Relaxed surfaces of MnInGa2Ti4 (P4/mmm)

Miller indices refer to the conventional cell with roughly a = 5.8 Å, c = 4.0 Å. A slab's termination, or an adsorbate's site, needn't be the most stable one. Unless it was free, the lattice is the bulk crystal's, which may come from another functional.

A (100) slab (4 Ga, 2 In, 2 Mn and 8 Ti atoms, net moment 2.1 μB), relaxed in r2SCAN with the first 8 atoms held:
16
Lattice="4.074 0 0 0 5.7175 0 0 0 24.6463" pbc="T T F"
Ti 2.037 1.37 10.09
Ti 2.037 4.348 10.09
Ga 0 0 11.579
In 0 2.859 11.579
Ti 2.037 1.37 13.068
Ti 2.037 4.348 13.068
Mn 0 0 14.438
Ga 0 2.859 14.438
Ti 2.037 1.339 7.492
Ti 2.037 4.378 7.492
Ga 0 2.859 8.601
Mn 0 0 8.753
Ti 2.037 1.395 15.84
Ti 2.037 4.322 15.84
Ga 0 0 17.062
In 0 2.859 17.415

A (100) slab (8 Ga, 4 In, 4 Mn and 16 Ti atoms, net moment 4.3 μB), relaxed in r2SCAN:
32
Lattice="5.7175 0 0 0 8.1479 0 0 0 26.1351" pbc="T T F"
In 2.859 0 7.285
Ga 0 0 7.607
Ti 1.367 2.029 8.894
Ti 4.351 2.029 8.894
Ti 1.367 6.119 8.894
Ti 4.351 6.119 8.894
Ga 2.859 4.074 10.048
Ga 2.859 0 10.198
Mn 0 4.074 10.226
Mn 0 0 10.277
Ti 1.375 2.037 11.574
Ti 4.342 2.037 11.574
Ti 1.375 6.111 11.574
Ti 4.342 6.111 11.574
In 2.859 4.074 13.037
Ga 0 0 13.08
In 2.859 0 13.098
Ga 0 4.074 13.055
Ti 1.375 2.037 14.561
Ti 4.342 2.037 14.561
Ti 1.375 6.111 14.561
Ti 4.342 6.111 14.561
Mn 0 0 15.909
Mn 0 4.074 15.858
Ga 2.859 4.074 15.937
Ga 2.859 0 16.087
Ti 1.367 2.045 17.241
Ti 4.351 2.045 17.241
Ti 1.367 6.103 17.241
Ti 4.351 6.103 17.241
Ga 0 4.074 18.528
In 2.859 4.074 18.85

A (110) slab (6 Ga, 3 In, 3 Mn and 12 Ti atoms, net moment 1.9 μB), relaxed in r2SCAN with the first 8 atoms held:
24
Lattice="4.074 0 0 0 8.0858 0 0 0 24.8912" pbc="T T F"
Ti 2.037 4.043 11.393
Ga 0 2.021 11.477
Ga 0 6.064 11.477
Ti 2.037 0 11.561
Mn 0 0 13.498
Ti 2.037 1.937 13.498
In 0 4.043 13.498
Ti 2.037 6.148 13.498
Ti 2.037 0 7.39
Ga 0 2.076 7.49
Ga 0 6.01 7.49
Ti 2.037 4.043 7.556
In 0 0 9.427
Ti 2.037 2.112 9.447
Mn 0 4.043 9.445
Ti 2.037 5.973 9.447
Ti 2.037 0 15.479
Ga 0 1.949 15.504
Ga 0 6.137 15.504
Ti 2.037 4.043 15.598
Ti 2.037 2.03 17.391
Mn 0 4.043 17.43
Ti 2.037 6.055 17.391
In 0 0 17.81

A (201) slab (10 Ga, 5 In, 5 Mn and 20 Ti atoms, net moment 7 μB), relaxed in r2SCAN:
40
Lattice="5.7175 0 0 0 9.9538 0 0 0 24.1576" pbc="T T F"
In 2.859 8.34 7.042
Ga 2.859 3.331 7.305
Mn 0 3.33 7.41
Ga 0 8.294 7.417
Ti 1.361 0.885 7.497
Ti 4.357 0.885 7.497
Ti 1.4 5.846 7.548
Ti 4.318 5.846 7.548
Ti 1.374 4.247 9.697
Ti 4.344 4.247 9.697
Mn 0 6.679 9.683
Ga 2.859 6.72 9.71
Ga 0 1.704 9.799
In 2.859 1.739 9.783
Ti 1.378 9.135 9.75
Ti 4.34 9.135 9.75
Ti 1.368 7.526 11.972
Ti 4.349 7.526 11.972
Mn 0 0.051 12.079
Ga 2.859 0.051 12.079
Ga 0 5.028 12.079
In 2.859 5.028 12.079
Ti 1.368 2.529 12.185
Ti 4.349 2.529 12.185
Ti 1.378 0.92 14.407
Ti 4.34 0.92 14.407
Ga 2.859 3.335 14.448
In 2.859 8.316 14.374
Ga 0 8.351 14.358
Mn 0 3.376 14.474
Ti 1.374 5.808 14.46
Ti 4.344 5.808 14.46
Ti 1.4 4.209 16.61
Ti 4.318 4.209 16.61
Ga 0 1.761 16.74
Mn 0 6.725 16.748
Ti 1.361 9.17 16.661
Ti 4.357 9.17 16.661
Ga 2.859 6.724 16.853
In 2.859 1.716 17.115

A (101) slab (16 Ga, 8 In, 8 Mn and 32 Ti atoms, net moment 8.7 μB), relaxed in r2SCAN:
64
Lattice="5.7175 0 0 0 14.041 0 0 0 27.9714" pbc="T T F"
Mn 0 0.865 7.877
Ga 2.859 1.018 7.991
In 2.859 5.595 8.333
Ti 1.395 9.726 8.55
Ti 4.323 9.726 8.55
Ti 1.35 3.155 8.614
Ti 4.368 3.155 8.614
Ga 0 5.479 8.685
In 2.859 12.2 8.653
Ga 0 11.974 9.106
Ti 1.365 7.442 9.961
Ti 4.353 7.442 9.961
Ti 1.337 0.195 10.107
Ti 4.38 0.195 10.107
Mn 0 2.362 10.681
Ga 2.859 2.416 10.7
Mn 0 9.575 10.694
Ga 2.859 9.58 10.787
Ti 1.377 4.7 11.257
Ti 4.34 4.7 11.257
Ti 1.377 11.733 11.581
Ti 4.341 11.733 11.581
Ga 0 7.04 12.363
In 2.859 7.041 12.375
Ga 0 0.018 12.517
In 2.859 0.013 12.515
Ti 1.361 2.443 12.982
Ti 4.357 2.443 12.982
Ti 1.347 9.454 13.094
Ti 4.37 9.454 13.094
Mn 0 4.736 13.812
Ga 2.859 4.73 13.865
Ga 2.859 11.747 14.106
Mn 0 11.741 14.159
Ti 1.347 7.022 14.878
Ti 4.37 7.022 14.878
Ti 1.361 14.034 14.989
Ti 4.357 14.034 14.989
Ga 0 2.418 15.455
In 2.859 2.423 15.456
Ga 0 9.437 15.608
In 2.859 9.436 15.596
Ti 1.377 4.744 16.39
Ti 4.341 4.744 16.39
Ti 1.377 11.777 16.714
Ti 4.34 11.777 16.714
Ga 2.859 6.897 17.185
Ga 2.859 0.02 17.271
Mn 0 0.074 17.29
Mn 0 6.902 17.278
Ti 1.337 2.241 17.864
Ti 4.38 2.241 17.864
Ti 1.365 9.035 18.01
Ti 4.353 9.035 18.01
Ga 0 4.503 18.865
In 2.859 4.277 19.319
Ga 0 10.998 19.287
Ti 1.395 6.751 19.422
Ti 4.323 6.751 19.422
Ti 1.35 13.322 19.357
Ti 4.368 13.322 19.357
In 2.859 10.882 19.639
Ga 2.859 1.417 19.98
Mn 0 1.571 20.095

A (210) slab (10 Ga, 5 In, 5 Mn and 20 Ti atoms, net moment 2.1 μB), relaxed in r2SCAN with the first 14 atoms held:
40
Lattice="4.074 0 0 0 12.7848 0 0 0 27.3786" pbc="T T F"
Mn 0 5.114 11.745
Ga 0 11.506 11.745
Ti 2.037 6.952 12.358
Ti 2.037 0.613 12.464
Ga 0 2.557 13.024
In 0 8.949 13.024
Ti 2.037 4.501 13.583
Ti 2.037 10.947 13.689
Mn 0 0 14.302
Ga 0 6.392 14.302
Ti 2.037 1.838 14.915
Ti 2.037 8.284 15.021
In 0 3.835 15.58
Ga 0 10.228 15.58
Ti 2.037 11.019 7.611
In 0 6.375 7.771
Ga 0 12.779 8.002
Ti 2.037 1.911 8.538
Ti 2.037 8.37 8.606
Mn 0 10.251 9.212
Ga 0 3.861 9.256
Ti 2.037 5.664 9.837
Ti 2.037 12.129 9.886
Ga 0 7.641 10.417
In 0 1.313 10.477
Ti 2.037 9.601 10.982
Ti 2.037 3.267 11.156
Ti 2.037 5.844 16.232
Ti 2.037 12.119 16.167
Ga 0 1.194 16.775
Mn 0 7.621 16.781
Ti 2.037 3.169 17.48
Ti 2.037 9.536 17.5
Ga 0 5.169 18.204
In 0 11.465 18.403
Ti 2.037 0.73 18.627
Ti 2.037 6.991 18.666
Ga 0 8.727 19.129
Mn 0 2.536 19.212
Ti 2.037 4.251 19.809

A (310) slab (12 Ga, 6 In, 6 Mn and 24 Ti atoms, net moment 5.6 μB), relaxed in r2SCAN with the first 20 atoms held:
48
Lattice="4.074 0 0 0 18.0804 0 0 0 27.3188" pbc="T T F"
In 0 0 11.833
Mn 0 9.04 11.833
Ti 2.037 13.598 11.757
Ti 2.037 4.483 11.908
Ga 0 6.328 12.737
Ti 2.037 10.773 12.699
Ga 0 15.368 12.737
Ti 2.037 1.883 12.774
Mn 0 3.616 13.641
Ti 2.037 8.174 13.566
In 0 12.656 13.641
Ti 2.037 17.139 13.716
Ga 0 0.904 14.545
Ti 2.037 5.349 14.507
Ga 0 9.944 14.545
Ti 2.037 14.539 14.582
Ti 2.037 2.75 15.374
In 0 7.232 15.449
Mn 0 16.272 15.449
Ti 2.037 11.715 15.524
Ti 2.037 0.084 7.552
Mn 0 1.765 8.377
Ti 2.037 15.336 8.458
Ga 0 17.09 9.051
Ti 2.037 3.517 9.281
Ti 2.037 12.779 9.287
In 0 5.532 9.803
Ti 2.037 0.923 9.996
Mn 0 14.463 10.06
Ti 2.037 9.89 10.273
Ga 0 11.698 10.812
Ti 2.037 16.184 10.918
Ga 0 2.776 11.002
Ti 2.037 7.235 11.035
Ga 0 4.484 16.261
Ti 2.037 18.001 16.334
Ti 2.037 9.101 16.361
Ga 0 13.533 16.403
Mn 0 10.77 17.168
Ti 2.037 15.322 17.249
Ti 2.037 6.32 17.279
In 0 1.803 17.357
Ga 0 17.047 17.946
Ga 0 8.128 18.112
Ti 2.037 12.479 18.179
Ti 2.037 9.802 18.903
In 0 14.395 19.184
Ga 0 11.502 19.671
